Relaxed crystal structures

NaV2O5 (Pmmn), relaxed in r2SCAN+U:
{"group": "Pmmn", "origin": 2, "cell": {"a": 3.591, "b": 11.263, "c": 4.814}, "sites": [["Na", "2a", 0.25, 0.25, 0.1385], ["V", "4e", 0.25, 0.5989, 0.3915], ["O", "2b", 0.25, 0.75, 0.519], ["O", "4e", 0.25, 0.0721, 0.4863], ["O", "4e", 0.25, 0.6162, 0.0596]]}
